Relaxed structures: Fm-3m SrF2(111) on Pa-3 SrN2O6(111)

7 cells of SrF2(111) on 1 of SrN2O6(111), with [3-1-2] along [10-1]; the film is strained by +0.6% and +0.6% in the plane and −0.4% along its normal. The learned potential PET-MAD placed the film on the substrate, for up to three pairs of terminations. DFT then relaxed up to 6 Å on each side of the interface, with the rest of the substrate held and the rest of the film rigid, and the same atoms of each slab alone.

The strained slab of Fm-3m SrF2(111) alone (84 F and 42 Sr atoms), relaxed in r2SCAN+rVV10:
126
Lattice="10.8668 0 0 -5.4334 9.411 0 0 0 32" pbc="T T F"
F 8.566 0.419 6.914
F 1.58 1.764 6.914
F 5.461 3.108 6.914
F -1.525 4.452 6.914
F 2.356 5.797 6.914
F 6.237 7.141 6.914
F -0.749 8.486 6.914
Sr 6.236 0.867 7.719
Sr -0.75 2.212 7.719
Sr 3.131 3.556 7.719
Sr 7.012 4.901 7.719
Sr 0.026 6.245 7.719
Sr 3.908 7.589 7.719
Sr -3.078 8.934 7.719
F 3.909 1.315 8.549
F 7.79 2.66 8.549
F 0.805 4.004 8.549
F 4.686 5.348 8.549
F -2.3 6.693 8.549
F 1.581 8.037 8.549
F -5.405 9.382 8.549
F 6.236 0.869 10.187
F -0.75 2.214 10.187
F 3.131 3.558 10.187
F 7.012 4.902 10.187
F 0.027 6.247 10.187
F 3.908 7.591 10.187
F -3.078 8.936 10.187
Sr 3.907 1.317 11.022
Sr 7.788 2.662 11.022
Sr 0.803 4.006 11.022
Sr 4.684 5.35 11.022
Sr -2.302 6.695 11.022
Sr 1.579 8.039 11.022
Sr -5.407 9.384 11.022
F 8.565 0.421 11.847
F 1.579 1.765 11.847
F 5.46 3.11 11.847
F -1.525 4.454 11.847
F 2.356 5.798 11.847
F 6.237 7.143 11.847
F -0.749 8.487 11.847
F 3.907 1.319 13.521
F 7.788 2.663 13.521
F 0.803 4.008 13.521
F 4.684 5.352 13.521
F -2.302 6.697 13.521
F 1.579 8.041 13.521
F -5.407 9.385 13.521
Sr 8.565 0.422 14.343
Sr 1.579 1.767 14.343
Sr 5.46 3.111 14.343
Sr -1.526 4.455 14.343
Sr 2.355 5.8 14.343
Sr 6.236 7.144 14.343
Sr -0.75 8.489 14.343
F 6.237 0.869 15.166
F -0.749 2.213 15.166
F 3.132 3.558 15.166
F 7.013 4.902 15.166
F 0.027 6.247 15.166
F 3.908 7.591 15.166
F -3.078 8.935 15.166
F 8.565 0.422 16.84
F 1.579 1.767 16.84
F 5.46 3.111 16.84
F -1.526 4.456 16.84
F 2.355 5.8 16.84
F 6.236 7.145 16.84
F -0.75 8.489 16.84
Sr 6.236 0.87 17.663
Sr -0.75 2.215 17.663
Sr 3.131 3.559 17.663
Sr 7.012 4.904 17.663
Sr 0.027 6.248 17.663
Sr 3.908 7.592 17.663
Sr -3.078 8.937 17.663
F 3.908 1.317 18.486
F 7.789 2.661 18.486
F 0.803 4.006 18.486
F 4.684 5.35 18.486
F -2.302 6.695 18.486
F 1.579 8.039 18.486
F -5.406 9.383 18.486
F 6.236 0.871 20.16
F -0.75 2.215 20.16
F 3.131 3.559 20.16
F 7.012 4.904 20.16
F 0.026 6.248 20.16
F 3.907 7.593 20.16
F -3.078 8.937 20.16
Sr 3.906 1.316 20.984
Sr 7.787 2.661 20.984
Sr 0.801 4.005 20.984
Sr 4.682 5.35 20.984
Sr -2.303 6.694 20.984
Sr 1.578 8.038 20.984
Sr -5.408 9.383 20.984
F 8.565 0.422 21.814
F 1.579 1.766 21.814
F 5.46 3.111 21.814
F -1.526 4.455 21.814
F 2.355 5.8 21.814
F 6.236 7.144 21.814
F -0.75 8.489 21.814
F 3.911 1.32 23.456
F 7.792 2.664 23.456
F 0.806 4.009 23.456
F 4.687 5.353 23.456
F -2.299 6.698 23.456
F 1.582 8.042 23.456
F -5.404 9.387 23.456
Sr 8.568 0.421 24.283
Sr 1.582 1.766 24.283
Sr 5.463 3.11 24.283
Sr -1.523 4.454 24.283
Sr 2.358 5.799 24.283
Sr 6.239 7.143 24.283
Sr -0.747 8.488 24.283
F 6.239 0.871 25.086
F -0.747 2.216 25.086
F 3.134 3.56 25.086
F 7.015 4.904 25.086
F 0.029 6.249 25.086
F 3.91 7.593 25.086
F -3.076 8.938 25.086
